Relaxed structures: P-43m Cu3NbS4(100) on Fd-3m Ge(100)

2 cells of Cu3NbS4(100) on 4 of Ge(100), with [011] along [011]; the film is strained by +3.9% and +3.9% in the plane and −1.1% along its normal. The learned potential PET-MAD placed the film on the substrate, for up to three pairs of terminations. DFT then relaxed up to 6 Å on each side of the interface, with the rest of the substrate held and the rest of the film rigid, and the same atoms of each slab alone.

The interface (24 Cu, 64 Ge, 8 H, 8 Nb and 32 S atoms), relaxed in r2SCAN+rVV10:
136
Lattice="8.0016 0 0 0 8.0016 0 0 0 57.6" pbc="T T F"
H 1.194 2.016 6.773
H 2.812 2.007 6.778
H 5.195 2.016 6.773
H 6.813 2.007 6.778
H 1.194 6.016 6.773
H 2.812 6.008 6.778
H 5.195 6.016 6.773
H 6.813 6.008 6.778
Ge 0.005 2.009 7.718
Ge 4.006 2.009 7.718
Ge 0.005 6.01 7.718
Ge 4.006 6.01 7.718
Ge 0.003 0.008 9.095
Ge 4.004 0.008 9.095
Ge 0.003 4.009 9.095
Ge 4.004 4.009 9.095
Ge 2.004 0.005 10.504
Ge 6.004 0.005 10.504
Ge 2.004 4.005 10.504
Ge 6.004 4.005 10.504
Ge 2.001 2.005 11.925
Ge 6.002 2.005 11.925
Ge 2.001 6.005 11.925
Ge 6.002 6.005 11.925
Ge 0 2 13.342
Ge 4.001 2 13.342
Ge 0 6.001 13.342
Ge 4.001 6.001 13.342
Ge 0 0 14.756
Ge 4.001 0 14.756
Ge 0 4.001 14.756
Ge 4.001 4.001 14.756
Ge 2 0 16.171
Ge 6.001 0 16.171
Ge 2 4.001 16.171
Ge 6.001 4.001 16.171
Ge 2 2 17.585
Ge 6.001 2 17.585
Ge 2 6.001 17.585
Ge 6.001 6.001 17.585
Ge 0 2 19
Ge 4.001 2 19
Ge 0 6.001 19
Ge 4.001 6.001 19
Ge 0 0 20.414
Ge 4.001 0 20.414
Ge 0 4.001 20.414
Ge 4.001 4.001 20.414
Ge 2 0 21.829
Ge 6.001 0 21.829
Ge 2 4.001 21.829
Ge 6.001 4.001 21.829
Ge 2 2 23.243
Ge 6.001 2 23.243
Ge 2 6.001 23.243
Ge 6.001 6.001 23.243
Ge 3.996 1.997 24.624
Ge 4.012 5.996 24.611
Ge 7.992 2.014 24.709
Ge 7.996 6.007 24.705
Ge 3.984 4.002 26.016
Ge 4.09 7.987 26.028
Ge 7.943 0.01 26.156
Ge 7.96 4.015 26.169
Ge 2.051 0.089 27.393
Ge 2.018 4.057 27.512
Ge 5.933 4.173 27.557
Ge 5.975 7.854 27.648
Ge 5.108 2.031 28.337
Ge 2.861 6.035 28.658
Ge 2.667 2.108 28.853
Ge 5.385 5.963 29.22
Cu 2.012 7.999 29.816
S 7.793 3.936 31.122
S 7.992 7.965 31.06
S 3.678 3.952 31.3
S 3.794 7.969 31.333
Nb 5.788 3.98 32.28
Cu 7.839 2.013 32.406
Cu 7.855 5.907 32.381
Nb 1.802 7.964 32.495
Cu 3.755 2.029 32.607
Cu 3.749 5.907 32.6
S 5.83 2.109 33.685
S 5.839 5.851 33.668
S 1.741 1.869 33.802
S 1.744 6.051 33.797
Cu 5.81 3.986 35.047
Cu 1.752 7.963 35.143
S 3.872 3.971 36.496
S 7.68 3.98 36.495
S 3.679 7.981 36.495
S 7.872 7.971 36.496
Cu 3.772 1.973 37.81
Cu 7.78 1.974 37.799
Nb 5.775 3.971 37.802
Cu 3.779 5.975 37.799
Cu 7.772 5.974 37.81
Nb 1.775 7.972 37.802
S 1.767 1.876 39.11
S 5.779 2.066 39.108
S 5.768 5.877 39.11
S 1.778 6.067 39.108
Cu 5.772 3.972 40.496
Cu 1.772 7.973 40.496
S 3.872 3.971 41.887
S 7.68 3.98 41.885
S 3.679 7.981 41.885
S 7.872 7.971 41.887
Cu 3.772 1.973 43.2
Cu 7.78 1.974 43.189
Nb 5.775 3.971 43.193
Cu 3.779 5.975 43.189
Cu 7.772 5.974 43.2
Nb 1.775 7.972 43.193
S 1.767 1.876 44.5
S 5.779 2.066 44.498
S 5.768 5.877 44.5
S 1.778 6.067 44.498
Cu 5.765 3.971 45.853
Cu 1.767 7.974 45.931
S 3.868 3.973 47.221
S 7.67 3.973 47.218
S 3.651 7.974 47.324
S 7.891 7.976 47.326
Cu 3.717 2.017 48.54
Cu 7.831 2.024 48.536
Nb 5.771 3.974 48.515
Cu 3.715 5.929 48.537
Cu 7.83 5.924 48.54
Nb 1.77 7.975 48.698
S 1.769 1.979 49.818
S 1.768 5.968 49.821
S 5.772 2.057 49.858
S 5.768 5.897 49.851
Cu 5.761 3.979 51.024

The strained slab of P-43m Cu3NbS4(100) alone (24 Cu, 8 Nb and 32 S atoms), relaxed in r2SCAN+rVV10:
64
Lattice="8.0016 0 0 0 8.0016 0 0 0 34.56" pbc="T T F"
Cu 1.712 0.007 6.751
S 3.623 0.009 7.913
S 7.802 0.009 7.914
S 3.702 4.011 7.96
S 7.721 4.011 7.958
Nb 5.712 4.011 9.084
Cu 7.762 2.071 9.248
Cu 3.662 5.949 9.25
Cu 7.763 5.949 9.25
Nb 1.712 0.01 9.271
Cu 3.661 2.074 9.251
S 5.712 2.125 10.459
S 5.712 5.897 10.459
S 1.71 1.923 10.561
S 1.711 6.1 10.563
Cu 5.712 4.012 11.841
Cu 1.71 0.012 11.919
S 3.615 0.017 13.278
S 7.808 0.007 13.279
S 3.808 4.008 13.279
S 7.616 4.017 13.278
Nb 1.711 0.008 14.585
Cu 3.708 2.01 14.592
Cu 7.716 2.011 14.581
Nb 5.711 4.008 14.585
Cu 3.715 6.012 14.581
Cu 7.708 6.011 14.592
S 1.703 1.913 15.893
S 5.715 2.103 15.89
S 5.704 5.914 15.893
S 1.714 6.104 15.89
Cu 1.708 0.008 17.279
Cu 5.708 4.009 17.279
S 3.615 0.017 18.668
S 7.808 0.007 18.669
S 3.808 4.008 18.669
S 7.616 4.017 18.668
Nb 1.711 0.008 19.975
Cu 3.708 2.01 19.982
Cu 7.716 2.011 19.971
Nb 5.711 4.008 19.975
Cu 3.715 6.012 19.971
Cu 7.708 6.011 19.982
S 1.703 1.913 21.283
S 5.715 2.103 21.28
S 5.704 5.914 21.283
S 1.714 6.104 21.28
Cu 5.701 4.008 22.635
Cu 1.703 0.009 22.713
S 3.804 4.01 24.003
S 7.606 4.01 24
S 3.587 0.009 24.107
S 7.827 0.011 24.108
Cu 3.653 2.054 25.323
Cu 7.767 2.061 25.319
Nb 5.707 4.011 25.297
Cu 3.651 5.966 25.319
Cu 7.766 5.961 25.322
Nb 1.706 0.01 25.48
S 1.705 2.016 26.6
S 5.708 2.094 26.64
S 5.704 5.934 26.633
S 1.704 6.005 26.603
Cu 5.697 4.016 27.806
